Relaxed structures: Fm-3m LiCl(100) on Pnma Cd2GeAs4(001)

4 cells of LiCl(100) on 1 of Cd2GeAs4(001), with [01-1] along [100]; the film is strained by +3.2% and +0.6% in the plane and −1.0% along its normal. The learned potential PET-MAD placed the film on the substrate, for up to three pairs of terminations. DFT then relaxed up to 6 Å on each side of the interface, with the rest of the substrate held and the rest of the film rigid, and the same atoms of each slab alone.

The interface (32 As, 16 Cd, 32 Cl, 8 Ge and 32 Li atoms), relaxed in r2SCAN+rVV10:
120
Lattice="7.2303 0 0 0 7.4164 0 0 0 57.6" pbc="T T F"
As 0.278 3.783 6.764
As 0.272 7.347 6.761
Cd 2.626 0.001 7.897
Cd 2.626 3.703 7.907
Ge 6.765 1.857 8.069
As 6.484 5.564 8.108
As 4.38 1.853 8.642
As 2.921 5.564 9.813
As 0.808 1.851 10.188
Ge 0.538 5.564 10.22
Cd 4.308 0.211 10.842
Cd 4.314 3.505 10.84
As 6.898 0.083 11.417
As 6.901 3.625 11.414
As 3.29 0.098 13.295
As 3.29 3.61 13.295
Cd 0.666 0.19 13.868
Cd 0.666 3.518 13.868
As 4.443 1.854 14.542
Ge 4.191 5.562 14.471
As 6.555 5.562 15.01
As 0.675 1.854 16.036
As 2.787 5.562 16.504
Ge 3.039 1.854 16.575
Cd 6.564 3.898 17.179
Cd 6.564 7.226 17.179
As 3.94 3.806 17.751
As 3.94 7.318 17.751
As 0.325 3.806 19.66
As 0.325 7.318 19.66
Cd 2.949 3.898 20.233
Cd 2.949 7.226 20.233
Ge 6.654 1.854 20.836
As 6.402 5.562 20.907
As 4.29 1.854 21.375
As 2.94 5.562 22.401
As 0.828 1.854 22.869
Ge 0.576 5.562 22.941
Cd 4.281 0.19 23.544
Cd 4.281 3.518 23.544
As 6.905 0.098 24.116
As 6.905 3.61 24.116
As 3.272 0.093 25.999
As 3.273 3.594 25.999
Cd 0.675 0.265 26.587
Cd 0.676 3.427 26.587
Ge 4.158 5.552 27.169
As 4.404 1.843 27.256
As 6.545 5.554 27.547
As 0.742 1.844 28.846
As 2.843 5.551 29.271
Ge 3.122 1.843 29.354
Cd 6.265 3.764 29.532
Cd 6.267 7.339 29.537
As 3.893 3.786 30.602
As 3.893 7.315 30.602
Cl 1.825 1.832 33.231
Cl 5.53 1.834 33.209
Li 3.619 3.691 33.336
Cl 1.842 5.541 33.275
Cl 5.572 5.543 33.25
Li 3.621 7.378 33.336
Li 0.062 3.676 33.451
Li 0.062 7.404 33.452
Li 1.874 1.83 35.749
Li 5.476 1.831 35.742
Li 5.487 5.539 35.748
Cl 0.064 3.679 35.828
Cl 3.683 3.683 35.776
Li 1.871 5.539 35.761
Cl 0.064 7.402 35.828
Cl 3.683 7.397 35.776
Cl 1.871 1.832 38.3
Cl 5.486 1.832 38.3
Li 0.064 3.686 38.3
Li 3.679 3.686 38.3
Cl 1.871 5.54 38.3
Cl 5.486 5.54 38.3
Li 0.064 7.394 38.3
Li 3.679 7.394 38.3
Li 1.871 1.832 40.815
Li 5.486 1.832 40.815
Cl 0.064 3.686 40.815
Cl 3.679 3.686 40.815
Li 1.871 5.54 40.815
Li 5.486 5.54 40.815
Cl 0.064 7.394 40.815
Cl 3.679 7.394 40.815
Cl 1.871 1.832 43.33
Cl 5.486 1.832 43.33
Li 0.064 3.686 43.33
Li 3.679 3.686 43.33
Cl 1.871 5.54 43.33
Cl 5.486 5.54 43.33
Li 0.064 7.394 43.33
Li 3.679 7.394 43.33
Li 1.871 1.832 45.845
Li 5.486 1.832 45.845
Cl 0.064 3.686 45.845
Cl 3.679 3.686 45.845
Li 1.871 5.54 45.845
Li 5.486 5.54 45.845
Cl 0.064 7.394 45.845
Cl 3.679 7.394 45.845
Cl 1.871 1.828 48.331
Cl 5.486 1.828 48.331
Cl 1.871 5.537 48.331
Cl 5.486 5.537 48.331
Li 0.074 3.693 48.396
Li 3.69 3.693 48.396
Li 0.074 7.401 48.396
Li 3.69 7.401 48.396
Li 1.874 1.835 50.736
Li 5.489 1.835 50.736
Li 1.874 5.544 50.736
Li 5.489 5.544 50.736
Cl 0.066 3.683 50.91
Cl 3.682 3.683 50.91
Cl 0.066 7.391 50.91
Cl 3.682 7.391 50.91

The strained slab of Fm-3m LiCl(100) alone (32 Cl and 32 Li atoms), relaxed in r2SCAN+rVV10:
64
Lattice="7.2303 0 0 0 7.4164 0 0 0 30.72" pbc="T T F"
Cl 1.872 1.824 6.527
Cl 5.488 1.828 6.526
Cl 1.87 5.536 6.526
Cl 5.487 5.533 6.524
Li 0.078 3.696 6.705
Li 3.691 3.69 6.709
Li 0.038 7.398 6.707
Li 3.656 7.404 6.707
Li 1.865 1.829 9.029
Li 5.482 1.824 9.033
Li 1.869 5.531 9.032
Li 5.483 5.539 9.027
Cl 0.066 3.683 9.1
Cl 3.678 3.683 9.102
Cl 0.064 7.391 9.101
Cl 3.679 7.392 9.101
Cl 1.871 1.832 11.586
Cl 5.486 1.832 11.586
Li 0.063 3.686 11.586
Li 3.678 3.686 11.586
Cl 1.871 5.54 11.586
Cl 5.486 5.54 11.586
Li 0.063 7.394 11.586
Li 3.678 7.394 11.586
Li 1.871 1.832 14.101
Li 5.486 1.832 14.101
Cl 0.063 3.686 14.101
Cl 3.678 3.686 14.101
Li 1.871 5.54 14.101
Li 5.486 5.54 14.101
Cl 0.063 7.394 14.101
Cl 3.678 7.394 14.101
Cl 1.871 1.832 16.616
Cl 5.486 1.832 16.616
Li 0.063 3.686 16.616
Li 3.678 3.686 16.616
Cl 1.871 5.54 16.616
Cl 5.486 5.54 16.616
Li 0.063 7.394 16.616
Li 3.678 7.394 16.616
Li 1.871 1.832 19.131
Li 5.486 1.832 19.131
Cl 0.063 3.686 19.131
Cl 3.678 3.686 19.131
Li 1.871 5.54 19.131
Li 5.486 5.54 19.131
Cl 0.063 7.394 19.131
Cl 3.678 7.394 19.131
Cl 1.87 1.828 21.617
Cl 5.486 1.828 21.617
Cl 1.87 5.537 21.617
Cl 5.486 5.537 21.617
Li 0.074 3.693 21.682
Li 3.689 3.693 21.682
Li 0.074 7.401 21.682
Li 3.689 7.401 21.682
Li 1.874 1.835 24.022
Li 5.489 1.835 24.022
Li 1.874 5.544 24.022
Li 5.489 5.544 24.022
Cl 0.066 3.683 24.196
Cl 3.681 3.683 24.196
Cl 0.066 7.391 24.196
Cl 3.681 7.391 24.196
